Relaxed structures: P-3m1 SiTe2(10-10) on P21/m MoTe2(001)

5 cells of SiTe2(10-10) on 6 of MoTe2(001), with [0001] along [010]; the film is strained by +3.1% and +0.3% in the plane and −0.6% along its normal. The learned potential PET-MAD placed the film on the substrate, for up to three pairs of terminations. DFT then relaxed up to 6 Å on each side of the interface, with the rest of the substrate held and the rest of the film rigid, and the same atoms of each slab alone.

The interface (24 Mo, 20 Si and 88 Te atoms), relaxed in r2SCAN+rVV10:
132
Lattice="6.9945 0 0 0 18.9923 0 0 0 40.32" pbc="T T F"
Te 0.879 5.041 6.736
Te 4.376 5.041 6.736
Te 0.879 11.372 6.736
Te 4.376 11.372 6.736
Te 0.879 17.703 6.736
Te 4.376 17.703 6.736
Te 2.625 1.897 7.306
Te 6.122 1.897 7.306
Te 2.625 8.228 7.306
Te 6.122 8.228 7.306
Te 2.625 14.559 7.306
Te 6.122 14.559 7.306
Mo 2.627 4.376 8.687
Mo 6.124 4.376 8.687
Mo 2.627 10.707 8.687
Mo 6.124 10.707 8.687
Mo 2.627 17.038 8.687
Mo 6.124 17.038 8.687
Mo 0.874 0.332 8.886
Mo 4.371 0.332 8.886
Mo 0.874 6.663 8.886
Mo 4.371 6.663 8.886
Mo 0.874 12.994 8.886
Mo 4.371 12.994 8.886
Te 0.876 2.803 10.236
Te 4.373 2.803 10.236
Te 0.876 9.134 10.236
Te 4.373 9.134 10.236
Te 0.876 15.465 10.236
Te 4.373 15.465 10.236
Te 2.623 5.999 10.835
Te 6.12 5.999 10.835
Te 2.623 12.33 10.835
Te 6.12 12.33 10.835
Te 2.623 18.66 10.835
Te 6.12 18.66 10.835
Te 2.627 9.549 13.602
Te 6.131 9.545 13.609
Te 2.621 3.185 13.719
Te 6.126 3.183 13.72
Te 2.623 15.93 13.741
Te 6.124 15.923 13.744
Te 0.88 6.329 14.271
Te 4.38 6.337 14.265
Te 0.883 12.723 14.275
Te 4.379 12.723 14.273
Te 0.873 0.025 14.377
Te 4.369 0.03 14.377
Mo 0.888 10.204 15.549
Mo 4.374 10.196 15.54
Mo 4.371 3.874 15.636
Mo 0.878 3.866 15.654
Mo 0.877 16.533 15.703
Mo 4.373 16.534 15.695
Mo 2.63 7.914 15.75
Mo 6.132 7.923 15.765
Mo 2.639 14.244 15.836
Mo 6.122 14.248 15.845
Mo 2.615 1.59 15.896
Mo 6.121 1.594 15.899
Te 2.64 11.737 17.141
Te 6.115 11.732 17.129
Te 2.629 5.462 17.195
Te 6.126 5.471 17.175
Te 2.624 18.094 17.296
Te 6.116 18.101 17.28
Te 0.896 8.572 17.695
Te 4.37 8.571 17.694
Te 0.871 2.259 17.843
Te 4.363 2.293 17.815
Te 0.893 14.806 17.799
Te 4.376 14.842 17.812
Te 0.524 11.755 20.687
Te 6.651 16.451 20.862
Te 5.382 4.602 21.038
Te 6.147 8.221 21.138
Te 4.656 0.721 21.278
Te 2.408 13.301 21.951
Si 6.624 18.521 22.301
Te 1.289 1.478 22.381
Si 5.989 2.573 22.363
Si 6.647 6.186 22.547
Si 0.257 10.036 22.51
Si 0.887 15.149 22.642
Te 1.772 5.096 23.333
Te 2.248 9.109 23.62
Te 2.442 16.717 23.726
Te 6.092 14.461 24.352
Te 5.843 10.726 24.532
Te 5.791 18.181 24.691
Te 5.502 3.063 24.804
Te 5.667 6.877 24.778
Si 0.467 5.035 25.734
Si 0.515 8.816 25.71
Si 0.322 1.224 25.797
Si 0.579 16.464 25.765
Si 0.388 12.622 25.867
Te 2.058 3.182 26.829
Te 2.058 6.981 26.829
Te 2.058 10.779 26.829
Te 2.058 14.578 26.829
Te 2.058 18.376 26.829
Te 5.784 1.204 27.922
Te 5.784 5.003 27.922
Te 5.784 8.801 27.922
Te 5.784 12.6 27.922
Te 5.784 16.398 27.922
Si 0.36 3.05 28.986
Si 0.36 6.849 28.986
Si 0.36 10.647 28.986
Si 0.36 14.446 28.986
Si 0.36 18.244 28.986
Te 2.191 1.365 30.017
Te 2.191 5.164 30.017
Te 2.191 8.962 30.017
Te 2.191 12.761 30.017
Te 2.191 16.559 30.017
Te 5.801 2.647 31.262
Te 5.801 6.446 31.262
Te 5.801 10.244 31.262
Te 5.801 14.043 31.262
Te 5.801 17.841 31.262
Si 1.047 1.973 32.206
Si 1.047 5.771 32.206
Si 1.047 9.57 32.206
Si 1.047 13.368 32.206
Si 1.047 17.167 32.206
Te 1.717 0.075 33.732
Te 1.717 3.874 33.732
Te 1.717 7.672 33.732
Te 1.717 11.471 33.732
Te 1.717 15.269 33.732

The strained slab of P-3m1 SiTe2(10-10) alone (20 Si and 40 Te atoms), relaxed in r2SCAN+rVV10:
60
Lattice="6.9945 0 0 0 18.9923 0 0 0 25.92" pbc="T T F"
Te 6.143 0.808 6.62
Te 6.991 8.441 6.611
Te 5.988 12.236 6.555
Te 5.837 16.041 6.598
Te 6.464 4.631 6.652
Si 6.826 14.157 7.935
Si 0.173 10.551 8.022
Si 6.974 2.647 8.141
Si 6.787 17.841 8.074
Si 0.199 6.509 8.202
Te 2.339 14.103 8.305
Te 2.548 11.108 8.365
Te 2.05 17.036 8.905
Te 2.091 1.747 9.134
Te 2.281 5.654 9.226
Te 5.8 10.646 10.164
Te 5.751 14.476 10.216
Te 5.761 3.166 10.303
Te 5.768 6.956 10.255
Te 5.715 18.318 10.329
Si 0.503 1.305 11.337
Si 0.524 5.112 11.329
Si 0.463 16.476 11.352
Si 0.393 8.879 11.481
Si 0.392 12.65 11.459
Te 2.068 3.227 12.429
Te 2.068 7.025 12.429
Te 2.068 10.823 12.429
Te 2.068 14.622 12.429
Te 2.068 18.42 12.429
Te 5.794 1.248 13.522
Te 5.794 5.047 13.522
Te 5.794 8.845 13.522
Te 5.794 12.644 13.522
Te 5.794 16.442 13.522
Si 0.37 3.095 14.586
Si 0.37 6.893 14.586
Si 0.37 10.691 14.586
Si 0.37 14.49 14.586
Si 0.37 18.288 14.586
Te 2.201 1.409 15.617
Te 2.201 5.208 15.617
Te 2.201 9.006 15.617
Te 2.201 12.805 15.617
Te 2.201 16.603 15.617
Te 5.811 2.691 16.862
Te 5.811 6.49 16.862
Te 5.811 10.288 16.862
Te 5.811 14.087 16.862
Te 5.811 17.885 16.862
Si 1.056 2.017 17.806
Si 1.056 5.816 17.806
Si 1.056 9.614 17.806
Si 1.056 13.412 17.806
Si 1.056 17.211 17.806
Te 1.727 0.119 19.331
Te 1.727 3.918 19.331
Te 1.727 7.716 19.331
Te 1.727 11.515 19.331
Te 1.727 15.313 19.331

The interface (24 Mo, 20 Si and 88 Te atoms), relaxed in r2SCAN+rVV10:
132
Lattice="6.9945 0 0 0 18.9923 0 0 0 40.32" pbc="T T F"
Te 2.623 3.628 6.758
Te 6.12 3.628 6.758
Te 2.623 9.959 6.758
Te 6.12 9.959 6.758
Te 2.623 16.29 6.758
Te 6.12 16.29 6.758
Te 0.874 0.441 7.33
Te 4.371 0.441 7.33
Te 0.874 6.771 7.33
Te 4.371 6.771 7.33
Te 0.874 13.102 7.33
Te 4.371 13.102 7.33
Mo 0.876 4.297 8.707
Mo 4.373 4.297 8.707
Mo 0.876 10.628 8.707
Mo 4.373 10.628 8.707
Mo 0.876 16.959 8.707
Mo 4.373 16.959 8.707
Mo 2.621 2.01 8.91
Mo 6.118 2.01 8.91
Mo 2.621 8.34 8.91
Mo 6.118 8.34 8.91
Mo 2.621 14.671 8.91
Mo 6.118 14.671 8.91
Te 2.616 5.863 10.257
Te 6.113 5.863 10.257
Te 2.616 12.194 10.257
Te 6.113 12.194 10.257
Te 2.616 18.525 10.257
Te 6.113 18.525 10.257
Te 0.874 2.672 10.86
Te 4.372 2.672 10.86
Te 0.874 9.003 10.86
Te 4.372 9.003 10.86
Te 0.874 15.334 10.86
Te 4.372 15.334 10.86
Te 4.37 11.794 13.649
Te 0.87 11.799 13.657
Te 0.871 5.429 13.796
Te 4.369 5.426 13.794
Te 0.874 18.145 13.769
Te 4.367 18.145 13.77
Te 2.62 8.61 14.325
Te 6.117 8.612 14.332
Te 2.611 15.014 14.319
Te 6.118 15.007 14.316
Te 2.624 2.333 14.407
Te 6.121 2.332 14.408
Mo 2.624 11.136 15.589
Mo 6.112 11.136 15.593
Mo 2.621 17.476 15.708
Mo 6.119 17.473 15.698
Mo 2.619 4.812 15.75
Mo 6.118 4.807 15.751
Mo 0.867 13.42 15.819
Mo 4.363 13.427 15.801
Mo 0.882 0.766 15.931
Mo 4.366 0.766 15.934
Mo 0.871 7.093 15.909
Mo 4.37 7.094 15.904
Te 0.88 9.612 17.171
Te 4.37 9.605 17.197
Te 0.866 15.879 17.238
Te 4.368 15.878 17.24
Te 0.873 3.246 17.332
Te 4.367 3.251 17.322
Te 2.626 12.748 17.741
Te 6.096 12.754 17.739
Te 2.624 0.1 17.883
Te 6.128 0.104 17.854
Te 2.624 6.497 17.87
Te 6.114 6.484 17.872
Te 6.574 9.168 20.81
Te 0.933 13.977 20.76
Te 5.763 16.986 20.978
Te 4.94 1.968 21.124
Te 0.996 5.192 21.355
Te 2.546 12.294 22.189
Si 6.178 0.077 22.319
Si 6.816 3.095 22.397
Te 1.484 1.166 22.512
Si 0.376 7.442 22.49
Si 0.238 15.603 22.525
Si 0.884 10.46 22.584
Te 2.479 8.602 23.327
Te 2.157 16.809 23.525
Te 2.416 4.607 23.949
Te 6.098 11.018 24.313
Te 5.896 7.117 24.503
Te 5.913 14.772 24.53
Te 5.818 3.44 24.699
Te 5.61 18.573 24.746
Si 0.542 5.284 25.747
Si 0.574 16.676 25.742
Si 0.4 1.44 25.802
Si 0.495 9.056 25.863
Si 0.47 12.874 25.862
Te 2.119 3.331 26.821
Te 2.119 7.13 26.821
Te 2.119 10.928 26.821
Te 2.119 14.727 26.821
Te 2.119 18.525 26.821
Te 5.845 1.511 27.913
Te 5.845 5.31 27.913
Te 5.845 9.108 27.913
Te 5.845 12.906 27.913
Te 5.845 16.705 27.913
Si 0.421 3.463 28.977
Si 0.421 7.262 28.977
Si 0.421 11.06 28.977
Si 0.421 14.859 28.977
Si 0.421 18.657 28.977
Te 2.252 1.35 30.008
Te 2.252 5.149 30.008
Te 2.252 8.947 30.008
Te 2.252 12.745 30.008
Te 2.252 16.544 30.008
Te 5.862 0.068 31.254
Te 5.862 3.867 31.254
Te 5.862 7.665 31.254
Te 5.862 11.464 31.254
Te 5.862 15.262 31.254
Si 1.108 0.742 32.198
Si 1.108 4.541 32.198
Si 1.108 8.339 32.198
Si 1.108 12.138 32.198
Si 1.108 15.936 32.198
Te 1.778 2.64 33.723
Te 1.778 6.439 33.723
Te 1.778 10.237 33.723
Te 1.778 14.036 33.723
Te 1.778 17.834 33.723
